Relaxed structures: amorphous SiO2/HfO2 with an oxide layer of 75% B and 25% Na

Each slab has the added oxide between SiO2 below and HfO2 above. Learned potentials melted, quenched and relaxed it. DFT then relaxed only its middle, for up to 12 steps.

A slab (B6Hf24Na2O106Si24), relaxed in r2SCAN:
162
Lattice="10.5 0 0 0 10.5 0 0 0 29" pbc="T T F"
O 2.996 5.014 5.332
O 5.366 3.873 5.733
O 5.246 6.572 5.673
Si 4.455 5.193 6.035
O 0.257 4.085 6.297
O 7.318 8.254 6.268
Si 1.819 4.564 6.4
O 7.016 1.911 6.472
O 10.146 8.079 6.622
Si 5.887 7.631 6.758
O 3.101 0.407 6.854
O 2.465 3.141 6.921
Si 5.922 2.995 6.993
O 4.772 8.794 7.011
O 1.563 6.036 7.063
Si 8.675 8.676 7.106
O 8.685 10.321 7.154
O 2.119 8.527 7.44
Si 8.118 1.306 7.506
Si 0.922 7.451 7.502
Si 3.167 1.871 7.601
O 9.255 2.443 7.617
Si 3.418 9.474 7.587
O 4.739 2.2 7.75
O 4.248 5.209 7.693
Si 10.026 3.853 7.75
O 6.521 4.073 8.084
O 6.17 6.789 8.131
O 9.201 5.213 8.151
O 8.483 7.932 8.531
Si 5.619 5.339 8.604
O 7.323 1.287 8.921
O 0.644 3.569 8.904
Si 9.276 6.598 9.05
O 0.328 7.123 8.996
O 2.486 1.594 9.057
O 3.622 9.763 9.189
Si 2.837 0.376 10.085
O 9.513 1.113 10.125
O 5.53 5.23 10.176
Si 7.908 1.223 10.403
O 8.525 6.238 10.401
Si 0.917 3.748 10.517
O 1.378 10.336 10.584
O 2.32 4.507 10.778
Si 0.247 0.851 11.133
O 7.33 2.557 11.069
O 0.946 2.302 11.329
O 3.657 0.881 11.408
O 10.316 4.584 11.368
O 7.578 0.032 11.466
Si 5.672 5.554 11.745
Si 8.156 6.942 11.792
O 8.86 8.378 11.838
O 6.54 6.917 11.949
Si 2.913 4.729 12.3
O 4.186 5.729 12.274
O 10.035 0.227 12.466
Si 8.672 9.843 12.462
Si 7.256 3.031 12.61
O 6.327 4.34 12.586
O 3.319 3.197 12.719
Si 3.346 1.599 12.844
Si 9.659 4.7 12.868
O 8.757 3.363 13.038
O 8.772 6.042 12.957
O 1.948 5.481 13.291
O 2.052 0.862 13.542
O 6.825 1.838 13.589
O 8.262 9.645 14.024
O 4.387 1.332 14.063
O 10.492 4.614 14.196
O 5.936 9.814 14.205
Na 0.304 2.417 14.356
B 7.067 9.074 14.441
Si 5.876 0.939 14.522
B 1.3 5.144 14.56
B 2.253 0.385 14.852
O 6.931 7.876 15.027
O 1.959 4.027 15.201
Na 4.346 8.137 15.215
O 2.792 9.751 15.305
O 1.192 6.293 15.414
B 7.603 6.846 15.752
O 0.162 9.295 15.796
O 1.861 1.256 15.879
O 4.825 3.54 15.874
O 9.329 2.03 15.968
O 6.851 5.75 15.966
O 6.258 1.035 16.076
O 8.832 7.042 16.27
Hf 3.046 3.039 16.377
Hf 0.262 7.492 16.564
Hf 9.59 0.137 16.726
Hf 5.317 5.091 17.025
B 8.862 2.617 17.134
O 4.642 6.934 17.199
O 8.013 9.614 17.448
O 4.513 9.687 17.358
Hf 2.483 10.238 17.378
O 8.627 3.879 17.51
O 2.079 8.176 17.642
O 3.22 4.486 17.74
Hf 6.181 0.122 17.846
O 3.297 1.6 18.01
O 0.565 0.331 18.12
O 8.7 1.556 18.098
O 10.169 8.191 18.526
O 6.136 4.716 18.752
Hf 4.396 8.067 18.762
O 5.422 1.51 19.032
B 4.154 2.016 19.057
O 6.233 8.835 19.085
O 0.917 2.969 19.224
O 0.897 5.995 19.211
Hf 8.276 8.445 19.248
Hf 7.965 4.619 19.312
Hf 2.148 4.482 19.436
O 3.003 9.46 19.514
Hf 10.141 1.499 19.59
Hf 1.437 7.849 19.569
O 8.488 6.481 19.832
O 3.676 2.95 19.938
O 3.349 6.649 19.877
O 9.04 10.095 20.01
O 8.856 2.995 20.059
O 2.149 1.227 21.591
O 7.4 1.228 21.58
O 2.15 4.706 21.589
O 7.401 4.705 21.581
O 2.163 8.216 21.586
O 7.414 8.216 21.576
O 4.678 1.218 21.786
O 9.93 1.218 21.787
O 4.679 4.711 21.785
O 9.931 4.711 21.787
O 4.689 8.215 21.774
O 9.941 8.214 21.777
Hf 3.562 2.965 22.077
Hf 8.814 2.964 22.07
Hf 3.574 6.464 22.068
Hf 8.826 6.462 22.063
Hf 3.574 9.965 22.07
Hf 8.826 9.965 22.062
Hf 0.904 1.216 23.177
Hf 6.157 1.216 23.169
Hf 0.905 4.711 23.176
Hf 6.157 4.711 23.169
Hf 0.912 8.213 23.17
Hf 6.163 8.214 23.162
O 7.451 2.966 23.549
O 2.208 6.463 23.54
O 7.458 6.463 23.532
O 2.208 9.967 23.542
O 7.459 9.967 23.531
O 2.2 2.967 23.558
O 5.009 2.966 23.598
O 10.256 2.964 23.6
O 5.019 6.469 23.59
O 10.267 6.467 23.594
O 5.02 9.962 23.592
O 10.266 9.961 23.593

A slab (B6Hf24Na2O106Si24), relaxed in r2SCAN:
162
Lattice="10.5 0 0 0 10.5 0 0 0 29" pbc="T T F"
O 10.183 8.895 5.437
O 0.717 1.18 5.66
O 9.416 6.224 5.708
O 10.373 3.712 5.786
O 7.665 4.291 6.058
Si 0.645 10.102 6.132
O 4.187 0.811 6.155
O 5.076 3.48 6.2
Si 9.2 7.764 6.203
O 2.51 2.918 6.337
O 7.568 8.087 6.257
O 2.205 9.547 6.288
Si 9.216 4.729 6.362
Si 0.905 2.618 6.463
O 4.89 8.663 6.61
Si 3.995 2.358 6.729
Si 6.223 4.49 6.806
O 5.842 6.102 6.767
Si 3.746 9.859 6.829
Si 6.169 7.696 7.066
O 10.27 10.38 7.465
O 9.73 7.758 7.738
O 9.373 4.705 7.992
O 0.59 2.769 8.083
O 4.166 2.169 8.349
O 6.368 3.982 8.334
O 3.679 10.112 8.449
Si 9.988 9.17 8.479
O 6.127 0.39 8.63
O 6.428 7.874 8.689
Si 10.389 3.931 9.005
Si 4.596 0.791 9.111
O 0.977 9.071 9.1
O 8.571 9.499 9.156
O 8.307 1.688 9.27
Si 7.534 0.257 9.43
O 1.228 4.764 9.478
O 4.069 4.679 9.641
Si 5.713 4.383 9.749
O 2.475 6.976 10.081
Si 6.831 7.245 10.114
Si 2.611 5.332 10.15
O 9.503 3.606 10.338
O 6.234 5.793 10.268
O 8.442 7.273 10.527
Si 1.577 8.317 10.487
Si 8.134 2.671 10.565
O 4.46 0.933 10.694
O 6.626 3.331 10.669
O 7.064 0.228 10.934
O 2.394 9.476 11.278
O 6.447 8.07 11.493
O 2.552 4.779 11.663
O 0.505 7.867 11.667
Si 8.046 8.097 11.904
O 8.488 1.95 11.992
Na 0.386 2.719 12.03
Si 4.686 1.242 12.288
O 8.522 9.552 12.339
O 4.3 2.822 12.379
Si 7.663 0.554 12.49
Si 2.137 10.187 12.742
O 0.863 0.666 12.841
Si 3.463 4.109 12.83
O 6.11 0.924 12.973
O 3.554 0.399 13.105
O 8.701 7.221 13.181
O 4.469 5.213 13.389
Hf 0.329 7.783 13.629
O 2.318 3.664 13.858
O 6.63 6.467 13.92
O 2.013 8.961 13.903
O 0.725 5.888 14.028
O 8.38 0.546 14.134
O 10.351 3.256 14.33
B 7.916 6.702 14.259
Si 1.036 4.371 14.567
Si 5.431 5.617 14.623
O 9.963 9.402 14.684
B 8.606 9.746 14.712
Hf 10.398 1.217 14.822
O 6.158 4.301 15.248
O 7.679 9.027 15.325
O 1.652 0.827 15.428
O 8.511 6.453 15.429
O 4.594 6.458 15.682
O 4.783 0.123 15.829
O 6.056 2.058 15.779
Na 8.661 4.129 15.896
Hf 2.99 9.974 15.885
O 1.411 4.451 16.107
B 5.895 3.326 16.208
B 5.734 0.888 16.455
O 9.601 1.493 16.666
Hf 7.835 7.762 16.963
O 3.014 8.369 17.141
O 5.949 8.581 17.239
O 5.609 3.661 17.488
Hf 4.658 7.093 17.573
O 9.577 8.417 17.559
O 2.711 0.302 17.712
O 6.288 0.604 17.653
O 9.744 5.038 17.718
O 6.626 6.13 17.653
Hf 1.256 4.579 18.011
O 2.982 5.819 18.175
Hf 9.438 1.788 18.611
O 0.806 2.726 18.647
O 8.039 3.093 18.727
O 3.16 3.624 18.811
Hf 6.702 4.567 18.899
B 3.677 4.871 18.872
B 9.645 5.433 19.024
Hf 6.07 9.649 18.998
O 7.608 8.318 19.143
Hf 2.649 9.185 19.11
Hf 2.63 1.693 19.158
O 4.503 8.32 19.304
O 1.001 8.296 19.424
O 8.534 0.196 19.508
O 4.795 5.284 19.529
Hf 9.565 8.785 19.492
O 0.422 5.606 19.584
O 8.412 5.618 19.61
O 1.188 0.394 19.705
O 4.31 0.437 19.676
O 2.797 1.908 21.282
O 6.296 1.905 21.283
O 9.802 1.91 21.284
O 2.795 7.158 21.281
O 6.299 7.154 21.279
O 9.807 7.16 21.282
O 2.793 4.63 21.479
O 6.295 4.628 21.476
O 9.797 4.631 21.476
O 2.798 9.881 21.482
O 6.296 9.878 21.476
O 9.799 9.881 21.481
Hf 1.048 0.496 21.769
Hf 4.546 0.494 21.767
Hf 8.046 0.492 21.768
Hf 1.046 5.747 21.765
Hf 4.544 5.742 21.761
Hf 8.045 5.743 21.763
Hf 2.792 3.157 22.868
Hf 6.293 3.156 22.867
Hf 9.796 3.159 22.868
Hf 2.797 8.406 22.868
Hf 6.296 8.404 22.866
Hf 9.799 8.409 22.87
O 1.046 1.866 23.241
O 4.545 1.861 23.241
O 8.042 1.861 23.239
O 1.046 7.114 23.241
O 4.548 7.109 23.235
O 8.047 7.111 23.235
O 1.042 4.308 23.294
O 4.545 4.302 23.289
O 8.044 4.303 23.29
O 1.048 9.556 23.298
O 4.548 9.551 23.293
O 8.045 9.553 23.294

A slab (B6Hf24Na2O106Si24), relaxed in r2SCAN:
162
Lattice="10.5 0 0 0 10.5 0 0 0 28" pbc="T T F"
O 1.71 0.561 5.002
O 2.025 3.406 5.129
O 8.828 3.955 5.44
O 2.77 6.049 5.391
O 9.518 6.581 5.381
O 4.935 7.755 5.505
O 2.35 8.626 5.509
O 10.242 9.147 5.475
Si 1.447 2 5.722
O 10.325 1.927 5.845
Si 1.227 9.735 5.845
O 7.623 1.511 5.95
Si 3.375 7.465 5.96
Si 2.111 4.739 6.105
O 7.717 8.217 6.056
Si 8.882 2.516 6.217
Si 9.522 5.212 6.224
Si 9.323 7.994 6.164
Si 6.15 8.318 6.476
O 0.576 4.932 6.604
O 5.924 9.937 6.568
Si 6.875 0.625 7.116
O 2.175 1.933 7.18
O 3.033 4.495 7.401
O 1.116 10.161 7.434
O 8.635 5.38 7.591
O 3.365 7.484 7.585
O 9.944 7.774 7.67
O 8.842 2.826 7.815
O 5.944 7.46 7.856
O 8.086 10.448 7.961
O 5.98 1.523 8.108
Si 1.67 0.915 8.332
Si 8.258 4.146 8.567
Si 4.543 7.228 8.674
O 6.67 3.954 8.79
Si 3.371 4.418 8.968
O 2.907 0.303 9.219
Si 5.783 2.678 9.223
O 4.255 3.099 9.195
O 4.228 5.762 9.321
Si 9.854 8.09 9.297
O 0.777 1.746 9.37
Si 8.235 10.464 9.583
O 9.643 9.667 9.703
O 0.824 7.693 9.839
O 4.544 8.369 9.781
O 2.091 4.042 9.931
O 9.127 4.292 9.891
O 6.804 9.859 10.059
O 8.634 7.515 10.289
O 8.459 1.249 10.548
Si 1.492 2.652 10.535
O 6.135 2.294 10.746
Si 3.018 0.188 10.841
Si 5.543 9.137 10.783
Si 1.483 8.043 11.285
O 2.559 1.695 11.358
Si 9.561 3.967 11.403
O 1.866 9.646 11.362
O 4.502 10.264 11.366
O 2.775 7.156 11.543
O 0.283 2.889 11.564
Si 7.448 1.977 11.654
O 6.315 8.001 11.659
Si 7.936 7.869 11.766
O 10.256 5.29 11.928
O 8.262 3.32 12.11
Na 10.359 0.129 12.389
O 0.34 7.801 12.405
O 8.431 9.219 12.587
B 3.16 6.637 12.774
O 8.396 6.726 12.816
O 7.098 1.106 12.922
Si 10.028 6.492 12.975
O 2.637 5.484 13.265
O 4.049 7.279 13.597
Na 2.411 3.204 13.805
B 8.383 9.153 14.008
O 0.02 6.058 14.39
O 0.081 0.598 14.566
O 4.45 3.96 14.553
O 9.429 8.744 14.738
O 7.22 9.524 14.687
O 6.692 3.112 14.756
B 5.774 4.072 14.767
Hf 6.528 1.154 14.878
O 6.083 5.464 15.038
Hf 3.776 5.856 14.989
O 4.634 0.746 15.074
O 0.384 2.909 15.088
B 0.2 1.623 15.448
O 2.08 9.124 15.4
B 7.286 5.867 15.618
O 8.374 5.062 15.652
Hf 0.126 4.777 15.862
O 2.16 4.944 15.915
Hf 0.25 9.605 16.07
B 4.314 1.188 16.35
O 7.295 6.913 16.516
O 7.285 0.688 16.733
Hf 7.244 9.042 16.728
O 0.176 1.145 16.783
O 3.551 6.903 16.778
O 5.001 2.215 16.925
Hf 3.225 8.968 16.955
O 3.306 0.632 17.101
O 5.362 9.063 17.129
O 10.405 6.259 17.209
O 9.225 8.944 17.497
O 9.663 3.773 17.555
Hf 8.346 5.254 17.79
O 1.373 8.94 17.825
Hf 2.614 5.318 17.939
O 1.662 3.541 18.155
O 6.982 3.942 18.175
Hf 6.866 2.028 18.454
O 4.105 4.248 18.47
Hf 0.071 2.251 18.627
Hf 3.461 2.33 18.651
Hf 10.47 7.649 18.681
O 8.707 1.456 19.092
O 1.725 1.265 19.201
O 5.184 1.321 19.237
O 1.628 6.496 19.19
O 8.765 6.547 19.195
O 3.445 2.514 20.816
O 6.945 2.521 20.821
O 10.439 2.518 20.81
O 3.454 7.762 20.811
O 6.96 7.769 20.815
O 10.444 7.764 20.806
O 3.45 5.235 21.012
O 6.949 5.242 21.018
O 10.449 5.236 21.008
O 3.452 10.487 21.003
O 6.95 10.491 21.011
O 10.447 10.49 21
Hf 1.698 1.102 21.289
Hf 5.2 1.105 21.302
Hf 8.698 1.109 21.295
Hf 1.699 6.348 21.293
Hf 5.2 6.353 21.3
Hf 8.702 6.357 21.297
Hf 3.446 3.764 22.404
Hf 6.947 3.771 22.408
Hf 10.445 3.765 22.399
Hf 3.451 9.016 22.394
Hf 6.955 9.019 22.4
Hf 10.45 9.018 22.39
O 1.69 2.468 22.764
O 5.193 2.471 22.777
O 8.698 2.476 22.773
O 1.697 4.912 22.827
O 5.194 4.915 22.832
O 8.699 4.919 22.828
O 1.7 7.721 22.759
O 5.205 7.722 22.77
O 8.71 7.725 22.772
O 1.701 10.162 22.814
O 5.2 10.162 22.824
O 8.703 10.169 22.822

A slab (B6Hf24Na2O106Si24), relaxed in r2SCAN:
162
Lattice="10.5 0 0 0 10.5 0 0 0 29" pbc="T T F"
O 8.546 9.016 5.412
O 9.991 1.163 5.609
O 8.214 6.169 5.642
O 1.482 3.083 6.037
O 9.409 3.753 6.055
O 6.736 4.058 6.238
Si 7.879 7.685 6.176
Si 9.007 10.452 6.164
O 2.165 5.665 6.321
O 6.249 7.796 6.331
O 7.59 0.715 6.38
Si 10.462 2.546 6.398
Si 8.198 4.75 6.485
O 3.49 7.952 6.624
O 4.088 3.887 6.658
Si 2.477 4.132 6.806
O 5.176 10.099 6.847
Si 4.969 8.501 7.069
Si 2.273 7.023 7.219
Si 5.566 3.624 7.286
O 0.841 7.789 7.268
Si 6.334 0.602 7.399
O 9.816 9.944 7.489
O 5.664 2.043 7.599
O 8.616 7.689 7.613
O 10.492 2.224 7.981
Si 10.016 8.405 7.99
O 8.33 4.993 8.101
O 2.137 4.033 8.39
O 5.89 4.426 8.685
O 2.608 6.528 8.744
O 4.992 8.235 8.658
O 6.987 0.029 8.764
Si 7.31 4.896 9.366
O 10.009 7.881 9.537
Si 10.456 1.896 9.555
Si 2.623 5.111 9.55
O 2.504 9.251 9.68
O 8.972 1.354 9.817
O 7.557 6.492 9.857
Si 4.01 8.611 9.896
O 1.116 0.879 10.036
Si 7.685 0.47 10.2
O 4.003 4.742 10.272
O 0.145 3.225 10.435
Si 9.049 6.843 10.395
B 0.248 4.564 10.535
O 9.605 5.305 10.535
O 1.45 5.183 10.653
O 4.867 9.707 10.742
O 6.825 4.309 10.835
Si 1.661 10.082 10.842
O 3.75 7.365 10.89
O 6.715 1.406 11.072
O 8.243 9.775 11.154
Si 5.239 4.513 11.321
O 0.372 9.448 11.579
O 9.1 7.47 11.888
O 4.886 3.082 11.974
Si 9.385 9.066 12.102
O 2.734 10.319 12.054
O 5.231 5.827 12.304
Si 4.311 9.93 12.264
Si 5.91 1.891 12.375
Si 4.151 7.053 12.416
O 5.088 0.628 12.972
O 4.584 8.509 13.032
O 2.884 6.539 13.271
O 6.859 2.48 13.517
O 9.236 9.374 13.666
Na 8.696 5.079 14.133
O 2.963 4.291 14.654
O 6.448 4.739 14.74
Si 3.151 5.878 14.75
Si 6.322 3.11 14.946
B 9.463 8.896 14.977
O 4.765 2.755 15.141
O 0 7.942 15.068
O 4.648 6.265 15.248
B 3.432 3.121 15.274
O 10.119 3.816 15.267
B 5.946 5.834 15.455
Na 9.499 1.632 15.593
O 2.071 6.623 15.783
B 0.603 6.979 15.849
O 2.582 2.358 15.959
O 7.355 2.546 16.006
O 8.766 9.449 15.97
B 0.078 4.461 16.302
O 6.778 6.515 16.263
O 10.425 5.924 16.465
O 0.758 3.968 17.463
O 1.026 0.687 17.746
O 0.894 7.938 17.676
O 6.368 0.74 17.758
O 8.88 0.953 17.788
O 6.148 4.223 17.781
O 3.313 4.395 17.788
Hf 7.775 9.718 17.817
O 3.522 0.634 17.887
Hf 2.25 2.393 17.941
O 8.685 4.249 17.871
O 3.423 7.793 17.862
Hf 2.202 6.114 18.019
O 8.458 7.722 17.996
Hf 7.378 2.532 18.077
Hf 7.485 5.873 18.054
Hf 2.155 9.535 18.253
O 6.036 9.204 18.995
Hf 4.952 0.674 19.238
Hf 10.172 0.827 19.343
Hf 4.757 4.235 19.255
Hf 10.083 4.205 19.328
O 5.95 6.153 19.331
Hf 10.019 7.748 19.286
O 0.725 5.974 19.359
Hf 4.75 7.757 19.384
O 0.79 2.548 19.516
O 5.943 2.477 19.547
O 3.471 2.539 19.667
O 0.767 9.498 19.673
O 8.745 9.621 19.66
O 8.726 2.527 19.793
O 3.405 6.026 19.755
O 8.75 5.975 19.805
O 3.517 9.502 19.831
O 4.624 0.764 21.429
O 9.876 0.766 21.438
O 4.623 4.268 21.43
O 9.873 4.269 21.438
O 4.625 7.766 21.429
O 9.876 7.765 21.436
O 2.096 0.771 21.628
O 7.348 0.773 21.628
O 2.095 4.271 21.626
O 7.347 4.272 21.629
O 2.097 7.77 21.628
O 7.349 7.772 21.63
Hf 3.21 2.522 21.913
Hf 8.463 2.522 21.92
Hf 3.211 6.021 21.914
Hf 8.463 6.021 21.922
Hf 3.212 9.521 21.914
Hf 8.464 9.522 21.921
Hf 0.628 0.77 23.021
Hf 5.875 0.77 23.014
Hf 0.628 4.27 23.02
Hf 5.876 4.27 23.015
Hf 0.628 7.77 23.02
Hf 5.876 7.771 23.015
O 1.774 2.522 23.442
O 4.581 2.519 23.384
O 7.022 2.521 23.442
O 9.832 2.522 23.393
O 1.776 6.02 23.44
O 4.583 6.022 23.385
O 7.022 6.02 23.443
O 9.833 6.022 23.396
O 1.774 9.522 23.44
O 4.582 9.518 23.387
O 7.022 9.523 23.442
O 9.834 9.518 23.395

A slab (B6Hf24Na2O106Si24), relaxed in r2SCAN:
162
Lattice="10.5 0 0 0 10.5 0 0 0 29" pbc="T T F"
O 1.194 2.421 5.403
O 9.444 0.815 5.763
O 3.773 2.955 5.828
O 1.853 4.984 5.786
O 1.628 7.661 5.881
O 5.391 8.342 6.037
Si 2.246 3.444 6.121
O 3.962 6.274 6.107
O 7.312 9.922 6.062
O 5.031 0.62 6.177
Si 0.433 1.247 6.225
O 1.341 10.381 6.182
O 9.752 8.802 6.351
Si 2.404 6.354 6.476
O 6.418 5.698 6.608
Si 0.856 8.887 6.619
Si 8.786 10.09 6.614
Si 4.861 2.137 6.735
O 6.269 3.005 6.747
Si 5.823 9.786 6.651
Si 5.295 6.881 6.751
Si 6.443 4.4 7.6
O 0.125 1.775 7.728
O 2.088 3.343 7.72
O 2.34 6.485 8.105
O 1.108 8.76 8.217
O 8.699 10.322 8.23
O 4.353 1.982 8.287
O 5.719 9.681 8.279
O 5.27 7.155 8.353
O 5.158 4.375 8.596
O 7.704 4.504 8.631
Si 0.986 2.712 8.708
Si 1.553 7.498 9.118
Si 5.941 8.342 9.208
O 7.559 8.181 9.343
Si 4.475 3.16 9.446
O 0.121 3.906 9.356
O 0.318 6.613 9.613
Si 8.39 9.56 9.62
O 1.604 1.717 9.791
Si 7.837 4.591 10.238
O 3.247 3.872 10.253
Si 0.136 5.192 10.334
O 2.365 8.018 10.414
O 9.736 9.275 10.475
O 5.2 8.373 10.622
O 7.415 10.397 10.637
O 5.294 2.491 10.689
O 7.763 3.115 10.92
O 9.135 5.285 10.854
O 6.646 5.497 10.88
Si 1.639 1.265 11.325
O 2.626 10.492 11.384
O 1.212 4.914 11.479
Si 2.544 4.015 11.73
Si 6.456 2.706 11.792
Si 2.347 8.937 11.751
O 0.171 0.836 11.864
Si 10.106 9.815 11.967
O 2.127 2.503 12.216
Si 5.123 8.197 12.218
Si 7.259 10.37 12.267
Si 6.485 5.521 12.502
O 0.874 8.913 12.471
O 6.76 1.365 12.642
O 3.597 8.509 12.704
O 5.425 6.71 12.761
O 6.185 9.276 12.82
O 8.737 9.942 12.846
O 6.134 3.942 12.851
O 3.291 4.643 12.969
O 7.801 5.92 13.325
O 9.799 7.095 13.8
O 1.522 6.434 14.084
B 8.724 6.404 14.197
B 0.487 7.143 14.559
O 4.25 0.866 14.777
Hf 2.534 4.936 14.826
B 3.09 1.545 15.035
O 3.334 2.934 15.126
O 4.026 6.2 15.359
Na 4.198 8.969 15.35
O 1.955 0.929 15.505
Na 10.457 2.148 15.48
O 6.896 1.232 15.587
O 8.626 6.129 15.553
B 5.221 5.784 15.738
O 0.595 7.837 15.725
O 0.91 4.214 15.813
O 6.315 6.62 15.792
Hf 5.26 2.277 15.936
O 5.447 4.463 16.207
B 7.532 6.214 16.321
B 7.827 0.862 16.522
O 8.671 1.858 17.006
O 7.856 10.099 17.055
O 4.069 1.501 17.345
O 3.054 9.021 17.434
Hf 2.039 0.58 17.531
O 2.201 5.79 17.561
O 7.594 5.839 17.637
Hf 1.187 7.892 17.597
Hf 0.756 4.215 17.829
O 1.172 2.285 17.889
O 6.24 2.7 17.907
O 0.636 9.743 17.946
Hf 5.845 4.817 18.265
O 10.305 6.603 18.401
O 4.788 6.451 18.588
O 5.683 9.172 18.575
O 9.448 4 18.735
Hf 8.212 2.349 18.909
Hf 7.607 9.633 18.957
Hf 4.73 1.923 19.217
O 4.252 3.91 19.187
Hf 3.917 9.018 19.232
Hf 3.078 5.705 19.343
O 3.247 0.447 19.437
Hf 8.796 5.938 19.416
O 8.866 0.631 19.48
O 2.306 7.625 19.624
O 6.443 0.876 19.681
O 1.614 4.35 19.702
O 7.141 4.313 19.726
O 7.827 7.69 19.662
O 0.019 2.42 21.305
O 5.269 2.418 21.306
O 0.018 5.921 21.304
O 5.268 5.921 21.305
O 0.018 9.422 21.303
O 5.268 9.419 21.304
O 2.547 2.412 21.501
O 7.797 2.414 21.502
O 2.547 5.911 21.5
O 7.797 5.912 21.503
O 2.547 9.412 21.501
O 7.796 9.412 21.5
Hf 1.433 0.663 21.79
Hf 6.683 0.662 21.788
Hf 1.434 4.162 21.789
Hf 6.684 4.164 21.79
Hf 1.434 7.663 21.787
Hf 6.684 7.663 21.789
Hf 4.019 2.412 22.891
Hf 9.271 2.413 22.891
Hf 4.019 5.912 22.89
Hf 9.27 5.913 22.889
Hf 4.02 9.411 22.889
Hf 9.27 9.412 22.889
O 0.065 0.667 23.263
O 2.875 0.661 23.315
O 5.315 0.664 23.261
O 8.125 0.662 23.314
O 0.065 4.168 23.259
O 2.874 4.161 23.315
O 5.314 4.167 23.262
O 8.124 4.162 23.318
O 0.065 7.668 23.26
O 2.874 7.661 23.313
O 5.315 7.667 23.262
O 8.125 7.662 23.314

A slab (B6Hf24Na2O106Si24), relaxed in r2SCAN:
162
Lattice="10.5 0 0 0 10.5 0 0 0 29" pbc="T T F"
O 4.05 3.231 5.456
O 6.595 4.036 5.529
O 1.349 4.02 5.709
O 7.47 6.649 5.719
O 6.12 1.372 5.866
O 3.249 5.728 5.939
O 5.039 7.69 5.874
Si 5.555 2.891 6.041
O 9.084 4.483 6.127
O 6.96 9.418 6.076
Si 2.902 4.169 6.189
Si 7.578 5.099 6.293
Si 6.583 7.89 6.355
O 8.576 0.774 6.547
Si 0.034 3.964 6.693
Si 3.808 7.034 6.703
Si 7.029 0.372 6.802
O 2.605 8.134 6.813
O 0.534 10.145 7.045
O 0.008 2.388 7.081
Si 9.966 0.881 7.357
O 5.448 2.96 7.647
Si 1.488 8.949 7.699
O 2.979 3.756 7.78
O 6.995 5.216 7.828
O 0.316 5.029 7.885
O 6.71 7.757 7.98
O 4.504 6.445 8.077
O 0.514 7.755 8.255
O 6.599 0.377 8.426
Si 6.077 6.374 8.547
Si 4.164 3.02 8.604
O 2.411 9.719 8.784
O 9.461 0.794 8.887
Si 0.559 6.25 8.895
O 3.743 1.508 9.012
Si 7.942 0.216 9.474
Si 2.626 0.553 9.746
O 9.642 6.253 9.714
O 1.875 6.296 9.808
O 8.303 3.776 9.911
O 1.316 1.51 10.056
O 4.702 3.687 10.066
O 6.326 6.198 10.093
O 0.276 4.062 10.289
O 7.989 9.266 10.253
Si 9.366 4.874 10.47
O 7.468 1.259 10.586
Si 0.618 2.645 11.012
O 4.007 7.177 10.972
Si 8.086 2.647 11.071
Si 2.466 6.768 11.239
O 3.09 10.423 11.191
Si 5.456 6.657 11.361
O 9.609 2.263 11.631
Si 5.297 3.739 11.618
Si 7.736 8.616 11.752
O 6.83 3.236 11.907
O 1.842 8.131 11.857
O 8.946 5.169 11.995
O 6.259 7.905 11.989
O 1.73 3.15 12.065
O 5.325 5.292 12.226
O 2.389 5.478 12.187
O 8.795 7.507 12.22
Si 2.213 9.638 12.374
O 0.774 10.411 12.505
O 4.411 2.82 12.609
B 1.608 4.435 12.635
B 8.688 6.246 12.819
O 7.636 9.867 12.757
Na 5.157 0.441 12.928
B 0.389 0.578 13.636
O 0.672 4.609 13.577
O 2.978 9.762 13.785
O 8.27 6.023 14.079
O 9.71 0.3 14.23
Si 8.132 10.43 14.198
O 7.319 1.313 14.29
O 1.224 1.438 14.299
Si 4.28 2.975 14.275
O 2.935 3.756 14.649
O 5.669 3.677 14.712
Na 5.969 5.923 14.668
O 4.224 1.464 14.845
Hf 0.986 3.453 15.174
O 9.347 3.558 15.215
O 10.234 7.373 15.258
Hf 7.425 2.956 15.401
O 8.038 9.347 15.37
Hf 2.652 0.423 15.544
Hf 9.312 5.703 15.879
O 1.2 9.633 16.243
O 7.213 5.048 16.336
O 0.743 4.987 16.45
Hf 9.737 8.816 16.38
O 1.718 2.008 16.694
O 7.131 1.898 16.998
O 8.929 7.169 17.403
O 3.574 10.414 17.369
O 2.585 7.243 17.527
O 3.611 4.16 17.594
B 7.376 4.615 17.648
O 8.629 0.181 17.694
B 7.361 0.777 17.74
O 8.716 4.261 17.789
B 1.315 2.014 18.016
Hf 2.128 5.404 18.041
Hf 2.156 9.04 18.058
O 0.196 8.832 18.515
O 6.367 0.298 18.559
O 1.037 3.22 18.619
O 6.398 4.45 18.556
O 1.075 0.819 18.671
O 0.475 5.775 19.203
Hf 4.526 0.302 19.254
Hf 4.591 4 19.254
Hf 9.736 0.217 19.384
Hf 9.813 3.973 19.432
Hf 9.521 7.243 19.376
O 3.879 2.098 19.66
O 8.994 2.078 19.797
O 3.284 5.388 19.811
O 3.265 9.305 19.755
O 8.559 5.585 19.937
O 8.66 9.052 19.922
O 4.645 0.334 21.509
O 9.893 0.334 21.502
O 4.642 3.83 21.509
O 9.892 3.831 21.504
O 4.64 7.328 21.503
O 9.889 7.33 21.497
O 2.115 0.333 21.703
O 7.362 0.329 21.699
O 2.112 3.831 21.703
O 7.361 3.828 21.702
O 2.108 7.331 21.692
O 7.36 7.33 21.692
Hf 3.229 2.083 21.993
Hf 8.477 2.08 21.986
Hf 3.226 5.582 21.987
Hf 8.476 5.58 21.981
Hf 3.226 9.08 21.985
Hf 8.476 9.079 21.979
Hf 0.639 0.33 23.09
Hf 5.89 0.327 23.094
Hf 0.637 3.831 23.092
Hf 5.89 3.829 23.095
Hf 0.637 7.33 23.084
Hf 5.889 7.328 23.087
O 1.783 2.081 23.517
O 4.591 2.083 23.473
O 7.034 2.077 23.513
O 9.84 2.083 23.464
O 1.781 5.583 23.511
O 4.59 5.583 23.464
O 7.034 5.581 23.509
O 9.839 5.586 23.46
O 1.783 9.078 23.509
O 4.592 9.079 23.459
O 7.035 9.076 23.509
O 9.841 9.081 23.454
